Relaxed surfaces of CuAlCdTe3 (C2221)

Miller indices refer to the conventional cell with roughly a = 18.7 Å, b = 6.2 Å, c = 6.2 Å. A slab's termination, or an adsorbate's site, needn't be the most stable one. Unless it was free, the lattice is the bulk crystal's, which may come from another functional.

A (310) slab (6 Al, 6 Cd, 6 Cu and 18 Te atoms), relaxed in r2SCAN:
36
Lattice="6.1731 0 0 0 13.1864 0 0 0 25.7329" pbc="T T F"
Te 1.693 0.98 7.073
Te 1.544 9.86 7.141
Te 1.32 5.727 7.285
Cd 2.717 3.454 7.95
Al 2.725 11.939 7.935
Cu 2.63 7.769 8.061
Cd 0.076 1.152 9.41
Cu 0.235 9.797 9.364
Te 4.795 11.917 9.482
Al 0.089 5.662 9.57
Te 4.694 7.802 9.556
Te 4.741 3.489 9.821
Te 1.644 9.833 11.564
Al 3.183 7.692 11.736
Te 1.61 1.326 11.826
Te 1.611 5.539 11.771
Cd 3.202 12.182 11.834
Cu 3.139 3.429 11.88
Cu 0.053 5.509 13.853
Te 4.697 7.611 13.907
Cd 0.116 9.942 13.899
Al 0.096 1.245 13.997
Te 4.698 3.399 13.961
Te 4.731 12.291 14.169
Te 1.655 5.449 15.911
Te 1.608 1.135 16.177
Al 3.175 3.275 16.163
Cd 3.163 7.785 16.323
Te 1.708 10.206 16.251
Cu 3.322 12.326 16.369
Cu 5.717 1.168 17.672
Cd 5.804 5.484 17.783
Al 5.811 10.185 17.798
Te 4.407 3.21 18.447
Te 4.63 12.264 18.592
Te 4.779 7.958 18.66

A (310) slab (6 Al, 6 Cd, 6 Cu and 18 Te atoms), relaxed in r2SCAN:
36
Lattice="6.1731 0 0 0 13.1864 0 0 0 25.6119" pbc="T T F"
Te 4.696 11.964 6.857
Te 4.517 3.5 7.188
Te 4.6 7.697 7.332
Cd 5.814 1.093 7.772
Cu 5.762 9.917 7.855
Al 5.746 5.514 8.133
Cd 3.345 12.172 9.267
Te 1.63 9.894 9.353
Cu 3.286 3.406 9.471
Al 3.102 7.744 9.499
Te 1.686 1.327 9.642
Te 1.677 5.478 9.641
Te 4.728 3.38 11.647
Te 4.691 7.601 11.609
Cu 0.056 5.49 11.666
Cd 0.041 9.986 11.668
Al 0.127 1.222 11.777
Te 4.665 12.328 11.812
Al 3.214 3.356 13.835
Te 1.579 5.437 13.8
Cd 3.127 7.779 13.944
Cu 3.143 12.275 13.946
Te 1.642 1.198 13.965
Te 1.604 10.164 14.003
Te 4.773 3.252 15.97
Te 4.764 12.287 15.971
Cu 0.199 1.173 16.141
Al 0.016 10.021 16.113
Cd 0.258 5.593 16.345
Te 4.717 7.871 16.259
Al 2.659 12.251 17.479
Cd 2.727 3.485 17.84
Cu 2.675 7.848 17.757
Te 1.513 10.068 18.279
Te 1.43 1.079 18.424
Te 1.61 5.801 18.755

A (011) slab (10 Al, 10 Cd, 10 Cu and 30 Te atoms), relaxed in r2SCAN:
60
Lattice="8.7421 0 0 0 18.7259 0 0 0 23.183" pbc="T T F"
Te 4.369 2.769 6.866
Te 8.594 9.389 6.872
Te 8.716 15.834 6.917
Te 4.345 15.878 7
Te 4.268 9.342 7.235
Te 0.009 2.882 7.253
Cd 2.352 4.301 7.799
Cd 6.392 4.281 7.819
Cu 6.516 10.452 7.832
Cu 2.119 16.887 7.799
Al 6.564 16.915 7.81
Al 1.934 10.316 7.969
Cu 4.338 1.709 9.218
Cu 0.143 8.308 9.176
Cd 8.706 14.243 9.246
Te 6.703 6.597 9.321
Cd 4.31 14.192 9.257
Te 2.235 0.104 9.424
Te 2.167 6.572 9.393
Al 4.435 7.942 9.436
Te 6.522 12.426 9.399
Te 6.475 0.138 9.519
Al 0.009 1.542 9.482
Te 2.105 12.411 9.474
Te 4.384 3.032 11.484
Te 8.737 9.451 11.531
Cd 2.167 4.784 11.591
Cd 6.538 4.894 11.591
Cu 2.167 10.913 11.591
Al 6.538 10.99 11.591
Te 4.362 15.85 11.583
Te 8.715 15.85 11.6
Al 2.167 17.33 11.591
Cu 6.538 17.299 11.591
Te 8.693 3.032 11.699
Te 4.339 9.451 11.652
Te 6.602 0.138 13.664
Al 4.326 1.542 13.701
Al 8.642 7.942 13.747
Te 2.23 12.411 13.709
Te 2.1 0.104 13.759
Te 2.168 6.572 13.79
Te 6.555 12.426 13.784
Te 6.374 6.597 13.862
Cd 0.025 14.192 13.926
Cd 4.371 14.243 13.937
Cu 8.739 1.709 13.965
Cu 4.192 8.308 14.007
Al 2.401 10.316 15.214
Cd 1.983 4.301 15.384
Cd 6.685 4.281 15.364
Cu 6.561 10.452 15.351
Cu 2.216 16.887 15.384
Al 6.513 16.915 15.373
Te 4.326 2.882 15.93
Te 0.067 9.342 15.948
Te 8.732 15.878 16.183
Te 8.708 2.769 16.317
Te 4.483 9.389 16.311
Te 4.361 15.834 16.266

A (110) slab (4 Al, 4 Cd, 4 Cu and 12 Te atoms), relaxed in r2SCAN:
24
Lattice="6.1731 0 0 0 9.8612 0 0 0 25.2261" pbc="T T F"
Te 1.107 6.616 6.95
Te 4.457 9.278 8.124
Cu 0.049 1.052 8.443
Cd 2.812 5.258 8.476
Te 1.922 2.47 9.055
Al 0.036 7.524 9.092
Al 3.167 0.408 10.189
Te 4.752 5.655 10.351
Cd 0.101 3.343 11.051
Te 1.543 8.399 11.148
Te 4.699 1.288 12.147
Cu 3.12 6.582 12.143
Te 1.613 4.688 13.079
Cu 0.034 9.255 13.083
Te 4.629 7.438 14.078
Cd 3.187 2.632 14.175
Te 1.665 0.32 14.875
Al 0.081 5.567 15.037
Al 3.123 8.312 16.135
Te 5.009 3.506 16.171
Cd 5.898 0.718 16.75
Cu 3.135 4.924 16.783
Te 1.371 6.559 17.103
Te 4.193 9.221 18.276

A (100) slab (4 Al, 4 Cd, 4 Cu and 12 Te atoms), relaxed in r2SCAN:
24
Lattice="6.1731 0 0 0 6.1902 0 0 0 33.0195" pbc="T T F"
Cd 3.087 0 8.74
Te 1.201 1.805 8.831
Te 4.972 4.386 8.831
Cu 3.087 3.095 10.229
Al 0 0 10.38
Te 4.579 1.582 11.823
Te 1.594 4.608 11.823
Cu 0 3.095 13.233
Al 3.087 0 13.333
Te 1.517 1.592 14.732
Te 4.656 4.598 14.732
Cd 0 0 16.492
Cd 3.087 3.095 16.528
Te 4.604 1.503 18.287
Te 1.569 4.687 18.287
Al 0 3.095 19.687
Cu 3.087 0 19.786
Te 1.493 1.513 21.197
Te 4.68 4.677 21.197
Al 3.087 3.095 22.639
Cu 0 0 22.791
Te 4.287 1.291 24.188
Te 1.886 4.9 24.188
Cd 0 3.095 24.279

A (510) slab (8 Al, 8 Cd, 8 Cu and 24 Te atoms), relaxed in r2SCAN:
48
Lattice="6.1731 0 0 0 18.0874 0 0 0 28.7256" pbc="T T F"
Te 1.007 4.888 7.691
Cd 3.108 3.56 8.619
Te 1.571 8.783 8.564
Cu 2.588 6.463 8.961
Te 4.878 1.784 9.49
Te 1.711 13.016 9.465
Al 2.735 10.655 9.785
Al 6.144 4.03 9.971
Te 4.643 6.203 10.448
Cu 0.203 8.211 10.674
Te 1.441 17.581 10.845
Cd 2.77 15.187 10.91
Te 4.803 10.256 11.28
Cu 3.173 1.359 11.443
Cd 0.093 12.631 11.782
Te 1.63 3.461 11.994
Al 3.129 5.584 12.535
Te 4.792 14.814 12.741
Te 1.589 7.705 12.829
Al 0.161 16.996 13.037
Te 4.673 0.908 13.553
Cd 3.166 9.921 13.589
Cu 0.068 2.924 14.019
Te 1.627 12.21 14.159
Te 4.714 4.979 14.566
Cu 3.154 14.265 14.707
Cd 0.08 7.267 15.137
Te 1.587 16.28 15.172
Al 3.248 0.192 15.689
Te 4.676 9.484 15.897
Te 1.706 2.374 15.985
Al 0.042 11.605 16.191
Te 4.716 13.727 16.731
Cd 3.18 4.557 16.943
Cu 0.086 15.829 17.282
Te 1.716 6.932 17.446
Cd 5.857 2.002 17.815
Te 4.527 17.695 17.881
Cu 3.29 8.978 18.052
Te 1.557 10.986 18.277
Al 3.058 13.158 18.755
Al 5.822 6.533 18.941
Te 1.791 15.404 19.235
Te 4.797 4.173 19.261
Cu 5.675 10.725 19.765
Cd 0.022 13.628 20.107
Te 4.658 8.405 20.162
Te 4.093 12.3 21.035

A (301) slab (10 Al, 10 Cd, 10 Cu and 30 Te atoms), relaxed in r2SCAN:
60
Lattice="6.1902 0 0 0 26.3366 0 0 0 23.4628" pbc="T T F"
Te 4.798 1.108 6.752
Te 4.759 14.441 7.148
Te 4.618 5.458 7.177
Te 4.487 22.738 7.169
Te 4.407 9.665 7.278
Te 4.636 18.613 7.335
Cu 5.727 3.249 7.72
Cd 5.867 25.148 7.723
Cd 5.812 11.906 7.93
Cu 5.7 7.589 7.975
Al 5.903 16.501 8.132
Al 5.71 20.805 8.231
Cd 3.346 1.103 9.101
Te 1.645 3.332 9.177
Al 3.207 5.493 9.298
Te 1.541 7.585 9.499
Cu 3.381 22.852 9.513
Te 1.802 24.979 9.535
Al 3.164 9.664 9.564
Cd 3.21 14.13 9.567
Cu 3.289 18.731 9.589
Te 1.745 16.586 9.655
Te 1.682 20.804 9.67
Te 1.622 11.842 9.797
Cd 0.071 3.143 11.442
Te 4.72 5.492 11.538
Cu 0.029 7.62 11.597
Al 0.184 25.072 11.589
Te 4.701 0.773 11.682
Te 4.742 9.767 11.731
Te 4.761 22.935 11.731
Te 4.701 18.76 11.781
Cu 0.029 11.913 11.866
Te 4.72 14.041 11.924
Al 0.184 20.798 11.873
Cd 0.071 16.39 12.021
Te 1.622 7.691 13.665
Te 1.745 2.947 13.808
Te 1.682 25.066 13.792
Cu 3.289 0.803 13.874
Cd 3.21 5.403 13.896
Al 3.164 9.869 13.899
Te 1.802 20.891 13.928
Cu 3.381 23.018 13.95
Te 1.541 11.948 13.964
Al 3.207 14.04 14.164
Te 1.645 16.201 14.286
Cd 3.346 18.43 14.362
Al 5.71 25.065 15.232
Al 5.903 3.032 15.33
Cd 5.812 7.627 15.533
Cu 5.7 11.944 15.488
Cu 5.727 16.284 15.742
Cd 5.867 20.722 15.74
Te 4.636 0.92 16.128
Te 4.407 9.868 16.185
Te 4.759 5.093 16.315
Te 4.618 14.075 16.286
Te 4.487 23.132 16.294
Te 4.798 18.425 16.711
